Relaxed structures from a DFT study of interstitial H in amorphous In-Ga-Zn oxide (In:Ga:Zn = 1:3:6)

They can include metastable forms and reference structures, such as a clean host or a free molecule. Learned potentials proposed many of the starting structures, and made any amorphous part.

A periodic cell (Ga21HIn7O84Zn42, charge +1), relaxed in r2SCAN:
155
Lattice="12.4301 0 0 0 12.4301 0 0 0 12.4301" pbc="T T T"
O 0.552 4.344 0.22
Ga 8.227 9.502 0.151
Ga 3.646 8.819 0.348
Zn 5.656 11.444 0.34
Zn 3.377 1.499 0.369
Zn 6.239 6.888 0.434
Zn 5.152 4.128 0.859
O 3.506 5.21 0.878
O 7.588 11.091 0.913
O 5.075 9.772 1.036
Zn 11.398 3.432 1.113
Ga 8.846 12.411 1.19
O 4.489 0.239 1.38
Ga 1.952 4.341 1.38
Zn 11.294 8.599 1.353
O 9.361 8.875 1.413
O 11.526 6.553 1.489
O 2.491 2.624 1.687
Zn 9.603 5.898 1.68
O 0.686 9.956 1.695
O 2.747 8.16 1.779
O 10.657 12.179 1.823
O 9.672 3.891 2.054
O 5.707 6.318 2.148
Zn 6.011 1.043 2.247
O 7.914 1.171 2.199
O 5.882 3.047 2.272
Zn 7.924 3.138 2.525
Zn 0.097 11.601 2.58
O 12.32 2.895 2.804
In 3.584 6.482 2.766
O 1.714 0.201 2.903
O 1.675 5.39 2.882
Zn 5.235 9.458 2.893
Ga 1.446 1.98 3.109
Zn 0.207 6.812 3.088
Ga 1.895 9.315 3.092
Zn 3.576 12.168 3.076
O 8.444 6.542 3.231
O 11.217 8.318 3.441
In 9.109 8.653 3.493
Ga 6.478 7.134 3.579
O 3.502 10.304 3.635
Zn 10.211 0.006 3.737
Zn 10.655 3.269 3.677
O 7.028 8.968 3.787
O 4.629 7.846 3.99
O 5.036 0.793 4.095
In 5.001 3.096 4.183
O 1.622 7.762 4.159
O 0.713 10.395 4.252
O 4.117 4.967 4.418
O 9.695 1.751 4.478
O 2.585 2.635 4.483
O 7.307 3.652 4.456
O 12.061 0.459 4.554
Zn 2.155 4.516 4.595
O 9.755 10.72 4.578
O 10.429 4.628 5.049
In 8.438 5.394 5.057
Zn 3.875 9.2 5.235
In 11.434 9.443 5.181
Zn 8.029 2.133 5.349
Ga 0.92 11.868 5.349
O 6.677 6.578 5.352
O 9.326 8.157 5.69
O 0.873 5.193 5.796
O 7.411 0.392 5.859
Ga 5.592 0.499 5.861
Zn 11.011 1.381 5.854
Zn 7.239 8.492 5.944
Zn 4.981 5.852 5.958
Zn 1.403 7.045 5.966
Zn 8.647 11.328 6.071
O 2.292 0.234 6.216
Zn 2.835 2.062 6.32
O 5.007 2.294 6.314
Ga 11.759 4.428 6.286
O 5.339 8.913 6.54
O 12.158 8.011 6.601
O 12.308 10.939 6.726
O 2.651 9.598 6.78
O 11.918 2.677 6.885
O 3.301 6.449 6.856
O 8.622 5.723 7.132
O 9.943 0.274 7.17
O 7.796 10.012 7.207
In 10.278 7.117 7.253
O 5.033 11.915 7.293
O 7.805 2.763 7.416
Zn 3.093 11.421 7.441
O 5.619 4.901 7.642
Zn 3.93 8.176 7.625
Zn 0.871 9.381 7.555
O 2.597 3.431 7.724
Ga 5.94 3.108 7.758
Zn 5.947 10.223 7.836
O 11.121 5.194 7.877
Ga 8.625 1.231 8.139
Ga 11.294 11.707 8.096
H 1.782 3.258 8.242
Zn 9.144 4.188 8.286
Ga 2.968 5.261 8.251
Zn 7.041 6.076 8.381
Ga 11.729 2.232 8.675
O 1.372 6.209 8.721
O 10.466 10.362 8.891
O 7.532 0.146 9.021
O 12.328 0.532 8.987
O 6.835 7.88 9.029
In 8.556 9.338 9.028
O 9.896 2.401 9.114
O 9.947 7.773 9.234
Zn 5.345 0.015 9.292
O 5.389 2.195 9.312
Ga 12.342 5.251 9.297
O 3.125 11.9 9.333
O 3.444 8.255 9.415
O 0.724 9.096 9.413
O 0.395 3.462 9.478
O 8.248 5.161 9.723
O 5.482 10.171 9.793
O 3.572 4.852 9.915
Ga 1.754 7.676 9.913
Zn 3.453 10.135 10.019
Zn 11.315 9.102 10.111
Zn 1.539 0.164 10.248
Zn 3.67 2.988 10.285
Ga 5.869 8.458 10.504
Zn 9.648 6.423 10.627
O 11.503 5.942 10.697
Zn 7.991 11.935 10.772
O 8.656 10.154 10.907
O 2.288 1.808 11.095
Ga 6.197 2 11.079
Zn 9.602 2.217 11.147
O 6.093 0.16 11.23
O 7.79 2.844 11.413
Zn 0.71 2.891 11.361
Ga 7.695 4.714 11.436
Zn 3.551 5.981 11.476
O 1.806 6.958 11.564
O 4.625 7.645 11.7
O 0.46 11.827 11.701
O 2.61 9.937 11.764
O 9.377 0.387 11.873
O 6.04 5.187 11.924
O 7.141 8.219 11.881
O 11.871 8.962 11.934
O 11.361 2.235 11.973
O 4.755 2.665 11.966
Zn 11.344 0.268 12.306
O 8.93 5.762 12.3
Zn 0.118 6.33 12.278
Ga 0.843 10.115 12.256

A periodic cell (Ga21HIn7O84Zn42, charge +1), relaxed in HSE06:
155
Lattice="12.4301 0 0 0 12.4301 0 0 0 12.4301" pbc="T T T"
O 0.563 4.338 0.229
Ga 8.219 9.506 0.158
Ga 3.651 8.818 0.347
Zn 5.654 11.451 0.345
Zn 3.383 1.506 0.369
Zn 6.231 6.873 0.421
Zn 5.157 4.115 0.85
O 3.518 5.21 0.869
O 7.589 11.102 0.898
O 5.07 9.774 1.034
Zn 11.418 3.408 1.127
Ga 8.847 12.415 1.183
Zn 11.269 8.601 1.344
O 4.497 0.243 1.385
Ga 1.968 4.348 1.375
O 9.342 8.889 1.429
O 11.528 6.567 1.485
O 2.49 2.631 1.682
Zn 9.605 5.886 1.674
O 0.708 9.972 1.708
O 2.768 8.161 1.786
O 10.647 12.176 1.827
O 9.68 3.886 2.051
O 5.706 6.341 2.15
O 7.914 1.168 2.191
Zn 6.008 1.056 2.269
O 5.883 3.056 2.287
Zn 7.933 3.127 2.535
Zn 0.111 11.608 2.601
O 12.328 2.894 2.822
In 3.603 6.482 2.755
O 1.719 0.218 2.918
O 1.704 5.402 2.871
Zn 5.225 9.444 2.887
Ga 1.461 1.994 3.11
Zn 0.213 6.821 3.071
Ga 1.905 9.317 3.092
Zn 3.577 12.17 3.078
O 8.442 6.534 3.234
O 11.202 8.33 3.438
In 9.104 8.635 3.501
Ga 6.478 7.132 3.586
O 3.508 10.303 3.639
Zn 10.651 3.271 3.678
Zn 10.199 12.424 3.739
O 7.03 8.958 3.789
O 4.624 7.843 3.991
O 5.032 0.808 4.107
In 5.025 3.107 4.195
O 1.602 7.773 4.151
O 0.722 10.394 4.266
O 4.134 4.96 4.417
O 9.7 1.748 4.479
O 2.584 2.647 4.485
O 7.32 3.65 4.465
O 12.048 0.429 4.558
Zn 2.166 4.528 4.584
O 9.757 10.71 4.596
O 10.42 4.631 5.048
In 8.437 5.4 5.057
Zn 3.879 9.201 5.24
In 11.439 9.45 5.161
O 6.675 6.568 5.348
Zn 8.042 2.13 5.361
Ga 0.911 11.862 5.364
O 9.312 8.136 5.684
O 7.408 0.385 5.839
O 0.861 5.193 5.773
Ga 5.598 0.505 5.863
Zn 11.012 1.369 5.851
Zn 1.377 7.043 5.948
Zn 7.234 8.486 5.942
Zn 4.981 5.843 5.967
Zn 8.64 11.325 6.082
O 2.272 0.24 6.228
Zn 2.83 2.066 6.312
O 5.02 2.298 6.314
Ga 11.752 4.433 6.276
O 12.138 8.022 6.582
O 5.333 8.902 6.552
O 12.297 10.938 6.734
O 2.647 9.599 6.784
O 11.897 2.685 6.878
O 3.298 6.437 6.863
O 8.629 5.725 7.125
O 9.944 0.279 7.18
In 10.27 7.123 7.242
O 7.801 10.002 7.219
O 5.037 11.914 7.285
O 7.813 2.751 7.42
Zn 3.096 11.429 7.437
Zn 0.859 9.379 7.547
O 5.645 4.895 7.642
Zn 3.908 8.17 7.626
O 2.578 3.438 7.719
Ga 5.95 3.107 7.758
Zn 5.949 10.217 7.832
O 11.123 5.208 7.861
Ga 11.29 11.709 8.1
Ga 8.637 1.234 8.156
H 1.772 3.259 8.24
Zn 9.142 4.188 8.276
Ga 2.944 5.261 8.254
Zn 7.052 6.077 8.387
Ga 11.729 2.232 8.663
O 1.361 6.208 8.723
O 10.453 10.387 8.916
O 7.539 0.16 9.031
O 12.325 0.537 8.978
O 6.856 7.88 9.048
In 8.565 9.335 9.029
O 9.904 2.4 9.115
O 9.953 7.781 9.215
Zn 5.335 0.009 9.296
O 5.396 2.199 9.308
Ga 12.332 5.251 9.284
O 3.124 11.887 9.333
O 3.422 8.251 9.413
O 0.71 9.084 9.402
O 0.381 3.465 9.47
O 8.259 5.155 9.721
O 5.476 10.159 9.787
O 3.563 4.853 9.907
Ga 1.741 7.676 9.913
Zn 3.45 10.123 10.026
Zn 11.318 9.12 10.116
Zn 1.545 0.171 10.252
Zn 3.683 2.993 10.286
Ga 5.887 8.466 10.511
Zn 9.65 6.418 10.611
O 11.5 5.935 10.686
Zn 7.989 11.924 10.775
O 8.633 10.137 10.903
O 2.289 1.818 11.092
Ga 6.207 1.994 11.066
Zn 9.61 2.205 11.145
O 6.089 0.161 11.222
O 7.794 2.841 11.399
Zn 0.704 2.896 11.354
Ga 7.708 4.707 11.432
Zn 3.542 5.992 11.466
O 1.794 6.952 11.556
O 4.626 7.651 11.688
O 0.468 11.832 11.71
O 2.605 9.925 11.769
O 9.38 0.382 11.87
O 6.06 5.173 11.928
O 7.129 8.229 11.902
O 11.866 8.995 11.944
O 11.365 2.229 11.982
O 4.769 2.655 11.958
Zn 11.344 0.263 12.314
O 8.93 5.763 12.292
Zn 0.111 6.308 12.271
Ga 0.847 10.126 12.273

A periodic cell (Ga21HIn7O84Zn42, charge +1), relaxed in r2SCAN:
155
Lattice="12.4301 0 0 0 12.4301 0 0 0 12.4301" pbc="T T T"
Ga 8.165 9.5 0.035
O 0.53 4.395 0.241
Zn 6.312 6.923 0.345
Zn 5.593 11.439 0.31
Ga 3.616 8.783 0.376
Zn 3.358 1.525 0.452
O 7.543 11.078 0.802
Zn 5.193 4.133 0.863
O 3.502 5.154 0.921
O 5.064 9.742 1.019
Zn 11.356 3.477 1.133
Ga 8.831 12.361 1.162
Zn 11.232 8.597 1.318
O 9.272 8.838 1.313
O 4.469 0.22 1.383
Ga 1.915 4.32 1.432
O 11.505 6.555 1.468
Zn 9.574 5.917 1.665
O 0.713 9.961 1.706
O 2.448 2.618 1.774
O 2.727 8.138 1.814
O 10.626 12.116 1.837
O 9.656 3.931 2.07
O 5.735 6.405 2.079
O 7.909 1.121 2.171
Zn 5.997 1.02 2.261
O 5.919 3.032 2.255
Zn 7.961 3.084 2.494
Zn 0.065 11.57 2.606
In 3.613 6.454 2.74
O 12.257 2.898 2.782
O 1.669 0.184 2.873
O 1.661 5.414 2.907
Zn 5.201 9.45 2.887
Zn 0.184 6.835 3.05
Ga 1.875 9.313 3.114
Zn 3.534 12.195 3.099
Ga 1.337 1.944 3.157
O 8.45 6.576 3.218
O 11.159 8.37 3.362
In 9.065 8.72 3.432
Ga 6.496 7.146 3.553
O 3.481 10.303 3.64
Zn 10.635 3.296 3.705
Zn 10.179 0.015 3.759
O 6.996 8.989 3.761
O 4.603 7.815 4.014
O 5.01 0.797 4.065
In 5.203 3.149 4.224
O 1.518 7.783 4.176
O 0.673 10.387 4.289
O 7.402 3.661 4.387
O 4.127 4.922 4.373
O 9.716 1.761 4.476
O 12.022 0.453 4.608
O 2.253 2.599 4.622
Zn 2.169 4.496 4.577
O 9.737 10.712 4.583
In 8.463 5.391 5.034
O 10.514 4.701 5.056
Zn 3.897 9.23 5.239
In 11.39 9.396 5.161
O 6.679 6.576 5.32
Zn 8.045 2.127 5.403
Ga 0.828 11.829 5.421
O 9.327 8.189 5.646
O 7.456 0.287 5.74
Ga 5.655 0.511 5.807
Zn 10.968 1.413 5.913
Zn 4.935 5.929 5.894
Zn 7.267 8.485 5.95
O 1.001 5.134 5.953
Zn 1.433 7.02 5.961
O 5.373 2.327 6.19
Zn 8.686 11.285 6.155
Ga 11.819 4.428 6.304
O 2.098 0.267 6.355
Zn 2.109 2.184 6.476
O 5.397 8.999 6.505
O 12.137 7.973 6.59
O 3.29 6.535 6.843
O 2.706 9.625 6.822
O 12.258 10.835 6.803
O 12.1 2.653 6.895
O 8.612 5.78 7.101
O 8.44 2.762 7.187
In 10.248 7.125 7.212
O 10.031 0.182 7.251
O 7.868 9.953 7.349
O 5.015 11.987 7.259
Zn 3.081 11.483 7.44
Zn 0.917 9.303 7.521
O 3.086 3.417 7.616
O 5.487 4.941 7.586
Zn 4.022 8.199 7.609
Ga 4.992 3.195 7.753
Zn 5.986 10.359 7.767
O 11.135 5.196 7.889
Ga 8.768 1.29 8.184
Zn 9.235 4.188 8.196
Ga 2.956 5.216 8.183
Ga 11.424 11.746 8.177
Zn 7.006 5.862 8.332
Ga 11.845 2.278 8.728
O 1.435 6.22 8.713
O 7.523 0.327 9.02
O 0.068 0.584 8.971
O 6.595 7.645 8.966
Zn 5.274 0.129 9.233
O 10.05 2.319 9.247
O 9.869 7.821 9.187
In 8.176 9.033 9.213
O 5.192 2.2 9.325
Ga 12.379 5.313 9.298
O 10.765 10.495 9.311
O 0.817 9.002 9.386
O 3.166 11.935 9.353
O 3.621 8.255 9.459
O 0.357 3.556 9.614
O 8.319 5.11 9.683
O 5.558 10.118 9.735
O 3.566 4.859 9.9
Ga 1.898 7.639 9.922
Zn 3.521 10.204 10.046
H 10.103 10.739 9.999
Zn 11.45 8.717 10.104
Zn 1.575 0.177 10.301
Zn 3.525 3.015 10.365
Ga 5.563 8.31 10.365
O 11.599 6.303 10.582
Zn 9.673 6.361 10.576
Zn 7.894 11.986 10.738
O 8.703 10.223 10.799
Ga 6.124 2.02 11.046
O 6.011 0.168 11.182
O 2.237 1.809 11.198
Zn 9.598 2.162 11.175
O 7.756 2.798 11.383
Zn 0.66 2.885 11.442
Ga 7.72 4.664 11.395
Zn 3.546 5.885 11.521
O 1.861 6.953 11.584
O 7.123 8.239 11.625
O 2.617 9.894 11.74
O 0.473 11.829 11.73
O 4.594 7.561 11.788
O 9.383 0.32 11.851
O 6.085 5.18 11.912
O 4.718 2.686 11.991
O 11.903 8.943 11.956
O 11.337 2.217 12.067
O 8.976 5.71 12.251
Zn 0.148 6.376 12.287
Ga 0.852 10.12 12.27
Zn 11.362 0.262 12.378

A periodic cell (Ga21HIn7O84Zn42, charge +1), relaxed in HSE06:
155
Lattice="12.4301 0 0 0 12.4301 0 0 0 12.4301" pbc="T T T"
Ga 8.159 9.503 0.03
O 0.542 4.388 0.251
Zn 6.303 6.915 0.336
Zn 5.588 11.446 0.318
Zn 3.364 1.529 0.449
Ga 3.62 8.783 0.376
O 7.544 11.088 0.776
Zn 5.2 4.117 0.855
O 3.516 5.15 0.918
O 5.059 9.743 1.02
Zn 11.374 3.451 1.145
Ga 8.831 12.36 1.155
Zn 11.203 8.592 1.308
O 9.252 8.854 1.321
O 4.475 0.226 1.391
Ga 1.932 4.324 1.429
O 11.508 6.564 1.465
Zn 9.578 5.901 1.66
O 0.737 9.974 1.719
O 2.444 2.619 1.767
O 2.748 8.138 1.821
O 10.617 12.11 1.839
O 9.664 3.922 2.064
O 5.734 6.427 2.082
O 7.908 1.111 2.166
Zn 5.993 1.031 2.287
O 5.928 3.04 2.27
Zn 7.976 3.066 2.502
Zn 0.077 11.569 2.628
In 3.63 6.452 2.731
O 12.262 2.893 2.797
O 1.673 0.194 2.893
O 1.688 5.421 2.897
Zn 5.189 9.43 2.883
Zn 0.192 6.838 3.037
Ga 1.883 9.312 3.116
Zn 3.537 12.194 3.104
Ga 1.348 1.953 3.153
O 8.45 6.571 3.22
O 11.143 8.384 3.356
In 9.062 8.707 3.435
Ga 6.502 7.143 3.556
O 3.484 10.298 3.647
Zn 10.633 3.299 3.706
Zn 10.165 0.005 3.757
O 7.001 8.978 3.763
O 4.601 7.806 4.018
O 5.011 0.805 4.081
In 5.245 3.171 4.234
O 1.503 7.789 4.169
O 0.676 10.38 4.306
O 7.419 3.664 4.395
O 4.143 4.914 4.37
O 9.719 1.758 4.472
O 12.004 0.423 4.612
O 2.243 2.609 4.62
Zn 2.178 4.502 4.571
O 9.735 10.703 4.595
In 8.466 5.4 5.033
O 10.502 4.703 5.056
In 11.387 9.397 5.146
Zn 3.896 9.225 5.243
O 6.681 6.567 5.314
Zn 8.064 2.129 5.418
Ga 0.817 11.822 5.432
O 9.326 8.183 5.644
O 7.454 0.29 5.735
Ga 5.661 0.523 5.813
Zn 10.963 1.401 5.91
O 0.981 5.136 5.925
Zn 4.931 5.931 5.893
Zn 1.414 7.014 5.949
Zn 7.258 8.483 5.941
O 5.374 2.338 6.189
Zn 8.68 11.288 6.161
Ga 11.808 4.433 6.298
O 2.093 0.26 6.351
Zn 2.171 2.169 6.459
O 5.386 8.983 6.515
O 12.123 7.985 6.575
O 3.284 6.526 6.846
O 2.699 9.621 6.826
O 12.251 10.843 6.814
O 12.049 2.666 6.896
O 8.617 5.792 7.092
O 8.438 2.76 7.2
In 10.246 7.136 7.205
O 10.027 0.185 7.264
O 5.02 11.988 7.255
O 7.863 9.949 7.351
Zn 3.086 11.484 7.434
Zn 0.901 9.309 7.518
O 3.101 3.419 7.615
O 5.495 4.945 7.59
Zn 3.996 8.196 7.615
Ga 5.004 3.204 7.754
Zn 5.978 10.347 7.765
O 11.134 5.215 7.877
Ga 8.775 1.297 8.199
Zn 9.231 4.2 8.184
Ga 2.96 5.213 8.188
Ga 11.418 11.753 8.184
Zn 7.011 5.876 8.331
Ga 11.835 2.283 8.72
O 1.437 6.207 8.715
O 7.532 0.346 9.037
O 0.059 0.593 8.969
O 6.616 7.659 8.983
Zn 5.25 0.124 9.24
O 9.877 7.83 9.174
In 8.191 9.033 9.197
O 5.199 2.202 9.318
O 10.051 2.32 9.253
Ga 12.373 5.316 9.286
O 10.764 10.512 9.326
O 3.154 11.922 9.349
O 0.813 8.984 9.377
O 3.611 8.247 9.463
O 0.336 3.562 9.609
O 8.32 5.112 9.679
O 5.537 10.116 9.73
O 3.564 4.857 9.9
Ga 1.893 7.63 9.92
Zn 3.502 10.191 10.049
H 10.089 10.74 9.999
Zn 11.454 8.738 10.113
Zn 1.569 0.187 10.302
Zn 3.541 3.011 10.364
Ga 5.576 8.325 10.371
O 11.595 6.293 10.576
Zn 9.675 6.356 10.565
Zn 7.887 11.978 10.743
O 8.693 10.21 10.785
Ga 6.135 2.013 11.03
O 6.002 0.168 11.175
O 2.237 1.819 11.194
Zn 9.603 2.151 11.175
O 7.758 2.801 11.371
Zn 0.653 2.893 11.433
Ga 7.728 4.662 11.388
Zn 3.545 5.893 11.519
O 1.855 6.944 11.577
O 7.111 8.25 11.637
O 2.612 9.885 11.748
O 0.478 11.828 11.738
O 9.383 0.316 11.85
O 4.593 7.57 11.777
O 6.101 5.172 11.918
O 4.734 2.674 11.983
O 11.903 8.962 11.966
O 11.34 2.21 12.071
O 8.975 5.709 12.243
Zn 0.143 6.356 12.277
Ga 0.856 10.126 12.288
Zn 11.36 0.257 12.383

A periodic cell (Ga21HIn7O84Zn42, charge -1), relaxed in r2SCAN:
155
Lattice="12.4301 0 0 0 12.4301 0 0 0 12.4301" pbc="T T T"
Ga 8.225 9.446 0.096
Zn 5.48 11.52 0.145
O 0.541 4.323 0.228
Ga 3.775 8.847 0.446
Zn 3.313 1.51 0.485
Zn 6.24 6.854 0.474
Zn 5.111 4.057 0.901
O 3.481 5.178 0.914
O 5.228 9.828 0.963
O 7.594 10.983 0.984
Zn 11.344 3.399 1.074
Ga 8.848 12.338 1.193
Zn 11.313 8.58 1.334
O 4.461 0.232 1.366
Ga 1.914 4.3 1.425
O 9.377 8.842 1.357
O 11.524 6.536 1.454
Zn 9.617 5.842 1.634
O 0.666 9.843 1.69
O 2.47 2.625 1.833
O 2.817 8.174 1.82
O 10.665 12.101 1.801
O 9.643 3.848 1.999
O 7.931 1.12 2.161
O 5.902 2.946 2.246
O 5.63 6.464 2.205
Zn 7.912 3.073 2.43
Zn 6.023 0.831 2.453
Zn 6.291 10.321 2.524
Zn 0.079 11.512 2.545
O 1.658 0.168 2.665
O 12.211 2.844 2.723
In 3.506 6.467 2.812
O 1.611 5.367 2.906
Ga 1.271 1.88 3.147
Zn 0.15 6.788 3.076
Ga 1.884 9.298 3.134
Zn 3.522 12.14 3.054
O 8.579 6.461 3.192
O 11.207 8.292 3.431
In 9.122 8.499 3.445
H 6.199 11.636 3.377
Zn 10.254 0.015 3.724
Zn 10.604 3.28 3.658
Ga 6.209 7.324 3.682
O 7.078 8.962 3.713
O 3.344 10.341 3.694
O 1.535 7.731 4.124
O 4.819 0.947 4.16
In 5.201 3.145 4.222
O 0.611 10.394 4.241
O 7.394 3.664 4.35
O 4.068 4.849 4.403
O 4.445 7.574 4.361
O 9.73 1.731 4.465
O 9.755 10.742 4.547
O 12.115 0.5 4.55
Zn 2.126 4.436 4.58
O 2.063 2.553 4.66
In 8.438 5.39 5.007
O 10.49 4.631 5.057
Zn 4.072 9.353 5.122
In 11.356 9.417 5.187
O 6.724 6.643 5.341
Zn 8.053 2.152 5.371
Ga 0.854 11.807 5.403
O 7.387 0.355 5.699
O 9.382 8.22 5.706
Ga 5.586 0.572 5.846
Zn 4.847 6.034 5.849
Zn 11.018 1.401 5.866
O 0.947 5.137 5.917
Zn 1.434 7.022 5.932
Zn 8.633 11.361 6.015
Zn 7.316 8.472 6.052
O 5.418 2.397 6.247
Ga 11.804 4.369 6.294
O 2.087 0.261 6.384
Zn 2.054 2.185 6.519
O 5.391 9.014 6.535
O 12.172 7.971 6.581
O 12.249 10.846 6.739
O 2.676 9.663 6.756
O 12.134 2.604 6.902
O 3.197 6.533 6.877
O 8.627 5.81 7.081
O 10.018 0.222 7.164
O 8.44 2.785 7.162
In 10.326 7.078 7.228
O 7.828 10.057 7.231
O 5.011 11.985 7.288
Zn 0.919 9.334 7.51
Zn 3.076 11.459 7.451
O 3.076 3.45 7.615
O 5.491 5.059 7.589
Zn 3.914 8.25 7.555
Ga 4.995 3.306 7.766
O 11.111 5.111 7.884
Zn 5.974 10.318 7.861
Ga 8.765 1.294 8.131
Ga 11.313 11.666 8.125
Zn 9.175 4.214 8.198
Ga 2.888 5.239 8.215
Zn 7.015 6.024 8.316
Ga 11.822 2.177 8.721
O 1.322 6.178 8.736
O 7.533 0.316 8.968
O 12.418 0.463 8.978
O 6.884 7.843 9.006
In 8.587 9.305 9.016
O 10.468 10.389 9.019
Zn 5.224 0.164 9.219
O 10.033 2.285 9.238
O 9.992 7.757 9.211
O 5.181 2.247 9.319
Ga 12.328 5.185 9.321
O 3.476 8.23 9.386
O 0.773 9.074 9.382
O 3.165 11.877 9.376
O 0.411 3.433 9.553
O 8.239 5.128 9.672
O 5.513 10.119 9.808
O 3.52 4.868 9.924
Ga 1.792 7.639 9.888
Zn 3.504 10.092 10.045
Zn 11.38 9.052 10.089
Zn 1.556 0.102 10.287
Zn 3.477 3.017 10.37
Ga 5.91 8.406 10.489
Zn 9.633 6.389 10.58
O 11.487 5.924 10.693
Zn 7.949 11.983 10.663
O 8.485 10.174 10.863
Ga 6.1 2.06 11.036
O 6.042 0.204 11.127
O 2.224 1.745 11.193
Zn 9.569 2.135 11.163
Zn 0.655 2.838 11.411
O 7.742 2.807 11.364
Ga 7.692 4.679 11.398
Zn 3.544 5.981 11.514
O 1.806 6.951 11.553
O 4.654 7.636 11.724
O 0.449 11.726 11.693
O 7.206 8.094 11.847
O 2.692 9.921 11.823
O 9.344 0.295 11.87
O 11.922 8.889 11.906
O 11.333 2.144 12.003
O 4.667 2.669 11.976
O 6.065 5.136 12.006
O 8.966 5.681 12.247
Zn 11.342 0.186 12.311
Zn 0.123 6.314 12.257
Ga 0.901 10.032 12.263

A periodic cell (Ga21HIn7O84Zn42, charge -1), relaxed in HSE06:
155
Lattice="12.4301 0 0 0 12.4301 0 0 0 12.4301" pbc="T T T"
Ga 8.222 9.448 0.101
O 0.548 4.317 0.234
Zn 5.47 11.53 0.152
Ga 3.779 8.85 0.447
Zn 3.318 1.521 0.481
Zn 6.23 6.845 0.467
Zn 5.121 4.046 0.89
O 3.493 5.176 0.905
O 5.227 9.834 0.958
O 7.599 10.985 0.986
Zn 11.365 3.367 1.089
Ga 8.849 12.337 1.196
Zn 11.3 8.585 1.325
O 4.46 0.241 1.37
Ga 1.928 4.308 1.418
O 11.532 6.548 1.449
O 9.366 8.846 1.365
Zn 9.634 5.819 1.618
O 0.676 9.855 1.7
O 2.466 2.632 1.823
O 2.828 8.176 1.821
O 10.659 12.1 1.81
O 9.653 3.831 1.991
O 7.928 1.111 2.16
O 5.623 6.494 2.208
O 5.907 2.957 2.26
Zn 7.922 3.059 2.442
Zn 6.019 0.842 2.461
Zn 6.308 10.311 2.518
Zn 0.094 11.518 2.568
O 1.665 0.181 2.684
O 12.222 2.848 2.744
In 3.515 6.471 2.797
O 1.638 5.378 2.894
Ga 1.288 1.892 3.146
Zn 0.155 6.796 3.067
Ga 1.885 9.299 3.134
Zn 3.53 12.137 3.061
O 8.605 6.431 3.188
O 11.195 8.303 3.426
In 9.121 8.452 3.437
H 6.159 11.621 3.39
Zn 10.249 0.012 3.733
Zn 10.601 3.283 3.659
Ga 6.181 7.339 3.693
O 7.092 8.948 3.707
O 3.335 10.339 3.701
O 1.522 7.74 4.119
O 4.828 0.961 4.174
In 5.224 3.15 4.229
O 0.608 10.391 4.256
O 7.403 3.66 4.36
O 4.085 4.839 4.398
O 4.426 7.568 4.362
O 9.735 1.734 4.467
O 12.105 0.485 4.559
Zn 2.138 4.441 4.569
O 9.765 10.753 4.58
O 2.067 2.562 4.658
In 8.432 5.39 5
O 10.477 4.628 5.061
Zn 4.047 9.342 5.134
In 11.346 9.422 5.172
O 6.72 6.637 5.326
Zn 8.068 2.15 5.386
Ga 0.838 11.802 5.416
O 7.386 0.354 5.699
O 9.377 8.213 5.691
Zn 4.842 6.023 5.847
Ga 5.595 0.582 5.853
Zn 11.014 1.394 5.871
O 0.929 5.139 5.883
Zn 1.42 7.015 5.921
Zn 7.317 8.473 6.043
Zn 8.631 11.365 6.035
O 5.425 2.405 6.249
Ga 11.796 4.374 6.286
O 2.075 0.256 6.385
Zn 2.076 2.179 6.507
O 5.386 9.001 6.537
O 12.152 7.978 6.562
O 2.672 9.659 6.766
O 12.237 10.846 6.75
O 12.111 2.616 6.902
O 3.194 6.524 6.876
O 8.624 5.823 7.065
O 10.022 0.231 7.183
O 8.45 2.783 7.174
In 10.316 7.088 7.214
O 7.832 10.047 7.244
O 5.014 11.987 7.285
Zn 3.078 11.463 7.444
Zn 0.902 9.332 7.501
O 3.083 3.451 7.615
O 5.491 5.058 7.597
Zn 3.902 8.241 7.559
Ga 4.998 3.308 7.766
O 11.109 5.13 7.868
Zn 5.973 10.309 7.852
Ga 11.309 11.668 8.135
Ga 8.778 1.304 8.15
Zn 9.172 4.23 8.178
Ga 2.897 5.238 8.217
Zn 7.015 6.032 8.321
Ga 11.819 2.178 8.713
O 1.327 6.164 8.73
O 7.548 0.339 8.988
O 12.416 0.469 8.975
O 6.898 7.847 9.025
In 8.593 9.307 9.02
O 10.459 10.408 9.042
Zn 5.187 0.155 9.23
O 10.042 2.285 9.247
O 9.99 7.767 9.187
O 5.181 2.245 9.313
Ga 12.324 5.187 9.302
O 3.455 8.221 9.384
O 0.761 9.053 9.367
O 3.157 11.862 9.374
O 0.39 3.439 9.551
O 8.241 5.127 9.664
O 5.5 10.108 9.8
O 3.521 4.87 9.922
Ga 1.778 7.629 9.879
Zn 3.495 10.074 10.049
Zn 11.383 9.06 10.089
Zn 1.555 0.113 10.29
Zn 3.495 3.019 10.371
Ga 5.927 8.419 10.5
Zn 9.639 6.381 10.557
O 11.496 5.943 10.668
Zn 7.947 11.977 10.667
O 8.462 10.162 10.862
Ga 6.111 2.05 11.017
O 6.033 0.201 11.122
O 2.226 1.759 11.187
Zn 9.575 2.122 11.164
O 7.745 2.806 11.346
Zn 0.648 2.845 11.403
Ga 7.705 4.673 11.39
Zn 3.537 5.995 11.507
O 1.796 6.945 11.542
O 4.656 7.646 11.717
O 0.459 11.733 11.705
O 2.689 9.916 11.83
O 9.342 0.289 11.876
O 7.199 8.102 11.865
O 11.918 8.923 11.912
O 11.338 2.135 12.011
O 4.687 2.659 11.966
O 6.089 5.127 12.014
O 8.979 5.671 12.23
Zn 0.118 6.294 12.247
Zn 11.341 0.18 12.322
Ga 0.904 10.044 12.278
